Relaxed structures from a DFT study of these cases:
- Ga in place of one Cu atom in the top plane of the Cu(100) surface
- Ga in place of one Cu atom 1.8 Å below the Cu(100) surface
- Ga in place of one Cu atom 3.6 Å below the Cu(100) surface
- Ga in place of one Cu atom 5.4 Å below the Cu(100) surface

They can include metastable forms, forms that only their symmetry keeps from distorting, and reference structures, such as a clean host or a free molecule. Many lattices were held, and may come from another functional. Learned potentials proposed many of the starting structures, and made any amorphous part.

A slab (62 Cu and 1 Ga atoms), relaxed in rev-vdW-DF2 with the first 18 atoms held:
63
Lattice="7.6515 0 0 0 7.6515 0 0 0 24.3" pbc="T T F"
Cu 1.275 1.275 5.5
Cu 3.826 1.275 5.5
Cu 6.376 1.275 5.5
Cu 1.275 3.826 5.5
Cu 3.826 3.826 5.5
Cu 6.376 3.826 5.5
Cu 1.275 6.376 5.5
Cu 3.826 6.376 5.5
Cu 6.376 6.376 5.5
Cu 0 0 7.303
Cu 2.55 0 7.303
Cu 5.101 0 7.303
Cu 0 2.55 7.303
Cu 2.55 2.55 7.303
Cu 5.101 2.55 7.303
Cu 0 5.101 7.303
Cu 2.55 5.101 7.303
Cu 5.101 5.101 7.303
Cu 1.273 1.273 9.108
Cu 3.828 1.274 9.108
Cu 6.376 1.275 9.11
Cu 1.273 3.828 9.108
Cu 3.828 3.828 9.108
Cu 6.376 3.825 9.11
Cu 1.275 6.376 9.11
Cu 3.825 6.376 9.11
Cu 6.376 6.376 9.108
Cu 2.549 0.001 10.91
Cu 0.001 2.55 10.91
Cu 2.549 2.55 10.895
Cu 5.099 2.55 10.91
Cu 2.55 5.099 10.91
Cu 5.102 5.102 10.915
Cu 7.649 5.102 10.915
Cu 5.102 7.649 10.915
Cu 7.649 7.649 10.915
Cu 1.278 1.278 12.712
Cu 3.821 1.278 12.712
Cu 6.375 1.279 12.713
Cu 1.278 3.821 12.712
Cu 3.821 3.821 12.713
Cu 6.374 3.821 12.714
Cu 1.279 6.375 12.713
Cu 3.821 6.375 12.714
Cu 6.375 6.375 12.728
Cu 0.002 0.002 14.51
Cu 5.098 0.002 14.51
Cu 2.549 2.549 14.515
Cu 5.102 2.549 14.523
Cu 7.648 2.549 14.522
Cu 0.002 5.098 14.51
Cu 2.549 5.102 14.523
Cu 5.098 5.098 14.511
Cu 2.549 7.648 14.522
Cu 1.278 1.278 16.278
Cu 3.819 1.278 16.279
Cu 6.374 1.277 16.293
Cu 1.279 3.82 16.279
Cu 3.82 3.82 16.279
Cu 6.374 3.823 16.293
Cu 1.277 6.374 16.293
Cu 3.822 6.374 16.293
Ga 6.375 6.375 16.464

A slab (62 Cu and 1 Ga atoms), relaxed in rev-vdW-DF2 with the first 18 atoms held:
63
Lattice="7.6515 0 0 0 7.6515 0 0 0 24.3" pbc="T T F"
Cu 1.275 1.275 5.5
Cu 3.826 1.275 5.5
Cu 6.376 1.275 5.5
Cu 1.275 3.826 5.5
Cu 3.826 3.826 5.5
Cu 6.376 3.826 5.5
Cu 1.275 6.376 5.5
Cu 3.826 6.376 5.5
Cu 6.376 6.376 5.5
Cu 0 0 7.303
Cu 2.55 0 7.303
Cu 5.101 0 7.303
Cu 0 2.55 7.303
Cu 2.55 2.55 7.303
Cu 5.101 2.55 7.303
Cu 0 5.101 7.303
Cu 2.55 5.101 7.303
Cu 5.101 5.101 7.303
Cu 1.275 1.276 9.11
Cu 3.826 1.275 9.113
Cu 6.376 1.276 9.11
Cu 1.275 3.826 9.113
Cu 3.826 3.826 9.112
Cu 6.377 3.826 9.113
Cu 1.276 6.376 9.11
Cu 3.826 6.377 9.113
Cu 6.376 6.376 9.11
Cu 0 0 10.916
Cu 2.551 0 10.919
Cu 5.1 0 10.919
Cu 0 2.551 10.919
Cu 2.551 2.551 10.918
Cu 5.101 2.551 10.918
Cu 0 5.1 10.919
Cu 2.551 5.101 10.918
Cu 5.101 5.101 10.918
Cu 1.284 1.284 12.727
Cu 3.826 1.28 12.731
Cu 6.368 1.284 12.727
Cu 1.28 3.826 12.731
Cu 3.826 3.826 12.729
Cu 6.372 3.826 12.731
Cu 1.284 6.368 12.727
Cu 3.826 6.372 12.731
Cu 6.368 6.368 12.727
Ga 0 0 14.557
Cu 2.569 0 14.554
Cu 5.082 0 14.554
Cu 0 2.57 14.554
Cu 2.556 2.557 14.55
Cu 5.095 2.557 14.55
Cu 0 5.083 14.554
Cu 2.557 5.095 14.55
Cu 5.095 5.095 14.55
Cu 1.288 1.289 16.333
Cu 3.826 1.282 16.32
Cu 6.363 1.289 16.333
Cu 1.281 3.826 16.32
Cu 3.826 3.826 16.319
Cu 6.37 3.826 16.32
Cu 1.289 6.363 16.333
Cu 3.826 6.37 16.32
Cu 6.363 6.364 16.333

A slab (62 Cu and 1 Ga atoms), relaxed in rev-vdW-DF2 with the first 18 atoms held:
63
Lattice="7.6515 0 0 0 7.6515 0 0 0 24.3" pbc="T T F"
Cu 1.275 1.275 5.5
Cu 3.826 1.275 5.5
Cu 6.376 1.275 5.5
Cu 1.275 3.826 5.5
Cu 3.826 3.826 5.5
Cu 6.376 3.826 5.5
Cu 1.275 6.376 5.5
Cu 3.826 6.376 5.5
Cu 6.376 6.376 5.5
Cu 0 0 7.303
Cu 2.55 0 7.303
Cu 5.101 0 7.303
Cu 0 2.55 7.303
Cu 2.55 2.55 7.303
Cu 5.101 2.55 7.303
Cu 0 5.101 7.303
Cu 2.55 5.101 7.303
Cu 5.101 5.101 7.303
Cu 1.275 1.275 9.106
Cu 3.827 1.276 9.11
Cu 6.375 1.276 9.11
Cu 1.276 3.827 9.11
Cu 3.827 3.827 9.113
Cu 6.374 3.827 9.113
Cu 1.276 6.375 9.11
Cu 3.827 6.375 9.113
Cu 6.375 6.375 9.112
Cu 5.102 0 10.925
Cu 2.559 2.559 10.912
Cu 5.101 2.551 10.925
Cu 7.642 2.559 10.912
Cu 0 5.102 10.925
Cu 2.551 5.101 10.925
Cu 5.102 5.102 10.928
Cu 2.559 7.642 10.912
Cu 7.642 7.642 10.912
Ga 1.276 1.276 12.747
Cu 3.841 1.276 12.748
Cu 6.364 1.276 12.747
Cu 1.276 3.841 12.748
Cu 3.833 3.833 12.746
Cu 6.371 3.833 12.745
Cu 1.276 6.364 12.747
Cu 3.833 6.371 12.745
Cu 6.37 6.37 12.745
Cu 2.559 2.56 14.58
Cu 5.103 2.553 14.566
Cu 7.643 2.559 14.58
Cu 2.553 5.103 14.566
Cu 5.103 5.103 14.563
Cu 7.65 5.103 14.567
Cu 2.559 7.644 14.58
Cu 7.643 7.643 14.581
Cu 5.103 7.65 14.567
Cu 1.277 1.277 16.332
Cu 3.832 1.277 16.329
Cu 6.372 1.276 16.33
Cu 1.277 3.832 16.329
Cu 3.83 3.83 16.326
Cu 6.374 3.83 16.327
Cu 1.277 6.372 16.33
Cu 3.83 6.374 16.327
Cu 6.374 6.374 16.328

A slab (62 Cu and 1 Ga atoms), relaxed in rev-vdW-DF2 with the first 18 atoms held:
63
Lattice="7.6515 0 0 0 7.6515 0 0 0 24.3" pbc="T T F"
Cu 1.275 1.275 5.5
Cu 3.826 1.275 5.5
Cu 6.376 1.275 5.5
Cu 1.275 3.826 5.5
Cu 3.826 3.826 5.5
Cu 6.376 3.826 5.5
Cu 1.275 6.376 5.5
Cu 3.826 6.376 5.5
Cu 6.376 6.376 5.5
Cu 0 0 7.303
Cu 2.55 0 7.303
Cu 5.101 0 7.303
Cu 0 2.55 7.303
Cu 2.55 2.55 7.303
Cu 5.101 2.55 7.303
Cu 0 5.101 7.303
Cu 2.55 5.101 7.303
Cu 5.101 5.101 7.303
Cu 1.285 1.285 9.111
Cu 3.826 1.278 9.119
Cu 6.367 1.285 9.111
Cu 1.278 3.826 9.119
Cu 3.826 3.826 9.118
Cu 6.374 3.826 9.119
Cu 1.285 6.367 9.111
Cu 3.826 6.374 9.119
Cu 6.367 6.367 9.111
Ga 0 0 10.943
Cu 2.566 0 10.942
Cu 5.086 0 10.942
Cu 0 2.566 10.942
Cu 2.556 2.557 10.942
Cu 5.095 2.557 10.942
Cu 0 5.086 10.942
Cu 2.556 5.095 10.942
Cu 5.095 5.095 10.942
Cu 1.285 1.285 12.774
Cu 3.826 1.278 12.767
Cu 6.367 1.285 12.774
Cu 1.278 3.826 12.767
Cu 3.826 3.826 12.767
Cu 6.374 3.826 12.767
Cu 1.285 6.367 12.774
Cu 3.826 6.374 12.767
Cu 6.367 6.367 12.774
Cu 0 0 14.589
Cu 2.552 0 14.585
Cu 5.1 0 14.585
Cu 0 2.552 14.585
Cu 2.552 2.552 14.585
Cu 5.099 2.552 14.585
Cu 0 5.1 14.585
Cu 2.552 5.1 14.585
Cu 5.1 5.1 14.585
Cu 1.277 1.277 16.342
Cu 3.826 1.277 16.346
Cu 6.375 1.277 16.342
Cu 1.277 3.826 16.346
Cu 3.826 3.827 16.35
Cu 6.375 3.826 16.346
Cu 1.277 6.375 16.342
Cu 3.826 6.376 16.346
Cu 6.375 6.375 16.342
